Relaxed structures from a DFT study of the aqueous equilibrium [Bi(H2O)8]³⁺ + C6H5N3 ⇌ [Bi(C6H5N3)(H2O)7]³⁺ + H2O; ligand, in any protonation state: benzotriazole

They can include metastable forms and fragments. Learned potentials proposed many of the starting structures.

A dissolved species (1 Bi, 6 C, 21 H, 3 N and 8 O atoms, charge +3, singlet), relaxed in B3LYP-D4 in a continuum of water:
39
pbc="F F F"
Bi -0.632 0.333 -1.298
C 1.052 -1.548 2.751
C 1.839 -1.529 3.914
C 2.5 -0.339 4.176
C 2.387 0.792 3.32
C 1.609 0.773 2.175
C 0.931 -0.43 1.897
N 0.095 -0.804 0.872
N -0.277 -2.036 1.043
N 0.277 -2.499 2.153
H 1.922 -2.4 4.565
H 3.129 -0.263 5.065
H 2.934 1.702 3.579
H 1.521 1.637 1.519
O -2.866 -0.113 -0.155
O -1.04 -2.151 -1.621
O 1.619 -0.895 -1.717
O 1.331 1.908 -1.114
O -0.98 2.087 0.572
O -1.684 2.532 -2.128
O 0.297 0.61 -3.684
O -2.56 0.012 -3.088
H 0.092 -3.459 2.448
H -2.87 0.186 0.769
H -3.057 -1.065 -0.118
H -0.963 -2.548 -0.727
H -1.952 -2.316 -1.909
H 2.312 -0.585 -1.112
H 1.553 -1.852 -1.563
H 1.576 2.263 -1.985
H 1.063 2.675 -0.58
H -1.754 2.626 0.338
H -1.162 1.747 1.463
H -2.136 2.328 -2.964
H -1.02 3.206 -2.348
H 1.019 -0.037 -3.76
H -0.326 0.393 -4.397
H -3.397 -0.22 -2.654
H -2.38 -0.723 -3.697

A dissolved species (1 Bi, 6 C, 19 H, 3 N and 7 O atoms, charge +3, singlet), relaxed in B3LYP-D4 in a continuum of water:
36
pbc="F F F"
Bi 0.427 1.342 -0.727
C 0.252 -2.785 1.518
C -0.466 -3.856 2.074
C -1.847 -3.748 2.022
C -2.499 -2.625 1.439
C -1.789 -1.568 0.893
C -0.387 -1.664 0.948
N 0.608 -0.825 0.513
N 1.771 -1.349 0.76
N 1.583 -2.514 1.36
H 0.037 -4.718 2.515
H -2.46 -4.551 2.438
H -3.591 -2.603 1.424
H -2.281 -0.706 0.441
O 0.996 2.355 -2.998
O 2.572 0.279 -1.501
O -2.012 1.63 -1.308
O -0.755 1.761 1.467
O 0.196 3.888 -0.464
O -0.274 -0.427 -2.385
O 2.216 2.084 0.869
H -2.39 2.438 -0.922
H 3.296 0.921 -1.585
H 1.062 4.326 -0.407
H 1.85 2.31 1.742
H 0.46 -1.036 -2.573
H -1.034 2.692 1.503
H 0.372 3.058 -3.245
H 2.39 -3.075 1.636
H 2.867 -0.364 -0.827
H -2.168 1.699 -2.265
H 2.866 1.38 1.035
H -0.244 4.296 -1.228
H 0.938 1.698 -3.713
H -1.568 1.244 1.594
H -0.992 -0.989 -2.044

A dissolved species (1 Bi, 6 C, 17 H, 3 N and 6 O atoms, charge +3, singlet), relaxed in B3LYP-D4 in a continuum of water:
33
pbc="F F F"
Bi 1.574 -0.289 0.728
C -2.395 1.202 -1.15
C -3.651 0.974 -1.735
C -4 -0.356 -1.91
C -3.144 -1.423 -1.52
C -1.904 -1.198 -0.945
C -1.538 0.149 -0.767
N -0.416 0.738 -0.238
N -0.535 2.034 -0.264
N -1.702 2.329 -0.803
H -4.305 1.796 -2.028
H -4.966 -0.597 -2.359
H -3.48 -2.45 -1.681
H -1.244 -2.009 -0.641
O 3.252 -0.394 2.64
O 1.561 1.994 1.625
O 1.129 -2.745 1.193
O -0.089 -0.408 2.527
O 3.132 0.965 -0.771
O 1.409 -1.476 -1.511
H -1.974 3.308 -0.911
H 4.144 -0.639 2.34
H 3.357 0.465 3.083
H 0.956 2.548 1.09
H 2.434 2.42 1.567
H 1.616 -3.332 0.591
H 1.384 -3.022 2.089
H 0.203 -0.963 3.271
H -0.292 0.462 2.912
H 3.049 1.931 -0.7
H 2.997 0.759 -1.712
H 1.183 -0.887 -2.25
H 2.255 -1.885 -1.759

A dissolved species (1 Bi, 6 C, 21 H, 3 N and 8 O atoms, charge +3, singlet), relaxed in B3LYP-D4 in a continuum of water:
39
pbc="F F F"
Bi -1.286 -0.591 -0.414
C 3.171 0.481 0.895
C 4.174 1.403 1.237
C 3.793 2.736 1.243
C 2.469 3.147 0.921
C 1.48 2.237 0.585
C 1.855 0.88 0.577
N 1.152 -0.264 0.295
N 1.929 -1.297 0.414
N 3.135 -0.878 0.771
H 5.188 1.084 1.482
H 4.531 3.499 1.501
H 2.232 4.213 0.942
H 0.465 2.544 0.335
O -1.947 1.855 -0.518
O 0.176 -2.194 -1.756
O -0.768 -2.332 1.388
O -2.788 -0.409 -2.467
O -3.631 -0.594 0.637
O -1.331 0.471 1.941
O -2.69 -2.778 -0.959
O -0.1 0.673 -2.321
H 3.884 -1.558 0.913
H -2.345 2.068 -1.379
H -2.633 2.063 0.138
H 0.949 -2.458 -1.224
H -0.266 -3.022 -2.005
H -1.302 -3.135 1.272
H 0.157 -2.63 1.337
H -2.274 -0.08 -3.224
H -3.057 -1.314 -2.701
H -3.58 -0.015 1.416
H -4.298 -0.192 0.057
H -0.88 1.329 2.007
H -0.868 -0.112 2.566
H -3.424 -2.819 -0.324
H -2.218 -3.62 -0.856
H 0.611 0.117 -2.681
H 0.336 1.494 -2.038

A dissolved species with 12 outer waters (1 Bi, 6 C, 45 H, 3 N and 20 O atoms, charge +3, singlet), relaxed in B3LYP-D4 in a continuum of water:
75
pbc="F F F"
Bi 0.161 0.519 -0.092
C 2.544 -0.902 3.842
C 3.468 -0.719 4.883
C 4.18 0.47 4.856
C 3.985 1.443 3.838
C 3.071 1.261 2.813
C 2.341 0.057 2.826
N 1.38 -0.45 1.985
N 1.002 -1.615 2.417
N 1.677 -1.906 3.518
H 3.613 -1.471 5.66
H 4.915 0.669 5.64
H 4.577 2.361 3.87
H 2.923 2.004 2.032
O -2.115 0.495 0.97
O -0.547 -1.999 0.188
O 1.961 -0.896 -1.255
O 2.261 1.87 -0.535
O 0.15 2.229 1.763
O -0.545 2.679 -1.064
O 2.105 2.259 -3.164
O -0.936 -0.085 -2.273
H 1.509 -2.792 3.996
H -1.944 0.459 1.943
H -2.604 -0.339 0.729
H -0.242 -2.217 1.094
H -1.539 -2.057 0.189
H 2.833 -0.772 -0.8
H 1.766 -1.863 -1.277
H 2.227 2.068 -1.522
H 2.185 2.729 -0.089
H -0.483 2.957 1.553
H -0.235 1.785 2.551
H -0.802 2.727 -2.011
H -1.083 3.298 -0.516
H 2.305 1.369 -3.534
H 1.166 2.398 -3.408
H -1.905 -0.293 -2.236
H -0.533 -0.847 -2.77
O 0.943 -3.416 -1.538
H 1.26 -4.29 -1.265
H 0.293 -3.114 -0.857
O 0.1 -2.09 -3.785
H 0.891 -1.589 -4.08
H 0.429 -2.709 -3.094
O -3.509 -0.937 -2.472
H -3.282 -1.511 -3.251
H -4.209 -0.335 -2.765
O -1.719 4.07 0.913
H -2.631 3.688 0.989
H -1.796 5.028 1.031
O -1.3 0.718 3.584
H -1.899 1.128 4.228
H -0.912 -0.045 4.041
O -3.206 -1.768 0.093
H -3.466 -1.566 -0.838
H -3.922 -2.31 0.504
O 2.361 -0.414 -3.916
H 3.217 -0.752 -4.22
H 2.326 -0.61 -2.947
O 4.266 -0.022 -0.154
H 3.736 0.804 -0.125
H 4.443 -0.243 0.772
O -5.192 -3.277 1.23
H -4.891 -4.152 1.523
H -5.583 -2.876 2.023
O -2.554 -2.506 -4.461
H -2.749 -2.236 -5.372
H -1.588 -2.357 -4.347
O -0.674 2.227 -3.712
H -0.854 1.308 -3.402
H -1.286 2.405 -4.441
O -3.96 2.574 0.894
H -4.499 2.512 1.697
H -3.377 1.779 0.912

A dissolved species with 12 outer waters (1 Bi, 6 C, 43 H, 3 N and 19 O atoms, charge +3, singlet), relaxed in B3LYP-D4 in a continuum of water:
72
pbc="F F F"
Bi 0.379 0.55 -0.169
C -0.267 -3.706 1.86
C -1.053 -4.813 2.226
C -2.379 -4.775 1.825
C -2.912 -3.684 1.082
C -2.138 -2.595 0.718
C -0.789 -2.618 1.126
N 0.243 -1.73 0.955
N 1.319 -2.204 1.518
N 1.04 -3.377 2.061
H -0.639 -5.647 2.793
H -3.039 -5.607 2.083
H -3.965 -3.713 0.792
H -2.538 -1.756 0.151
O 1.29 1.473 -2.472
O 2.518 -0.895 -0.863
O -2.032 0.601 -0.204
O -0.226 0.93 2.19
O -0.146 3.03 -0.339
O -0.529 -0.975 -2.092
O 2.392 1.575 1
H -2.542 1.158 0.438
H 3.307 -0.298 -0.838
H 0.715 3.536 -0.322
H 2.483 1.105 1.867
H 0.224 -1.167 -2.706
H -0.485 1.878 2.314
H 0.531 1.99 -2.839
H 1.793 -3.91 2.56
H 2.667 -1.56 -0.17
H -2.394 0.756 -1.114
H 3.216 1.372 0.49
H -0.531 3.161 -1.241
H 1.444 0.71 -3.069
H -1.017 0.407 2.504
H -0.862 -1.837 -1.797
O 2.191 0.111 3.293
H 2.244 -0.763 2.867
H 1.254 0.37 3.146
O 2.997 -4.804 3.372
H 3.777 -5.003 2.828
H 3.353 -4.355 4.156
O 3.505 3.03 -2.231
H 3.85 3.388 -3.062
H 2.7 2.503 -2.462
O -3.414 1.955 1.694
H -2.775 2.667 1.936
H -4.26 2.388 1.508
O -1.201 3.465 2.11
H -0.871 3.528 1.181
H -0.945 4.284 2.56
O 2.251 4.186 -0.017
H 2.435 3.43 0.578
H 2.756 3.959 -0.83
O -2.557 0.774 -2.836
H -1.922 0.028 -2.866
H -3.385 0.486 -3.29
O -2.465 -0.219 3.116
H -2.704 -1.056 2.688
H -3.022 0.462 2.677
O 4.437 1.011 -0.697
H 5.382 0.956 -0.491
H 4.312 1.767 -1.322
O 1.769 -1.083 -3.463
H 2.264 -1.261 -2.631
H 2.135 -1.659 -4.15
O -0.955 2.923 -2.942
H -1.652 2.223 -3.03
H -1.145 3.601 -3.608
O -4.902 0.096 -4.086
H -4.878 -0.753 -4.557
H -5.634 0.001 -3.455
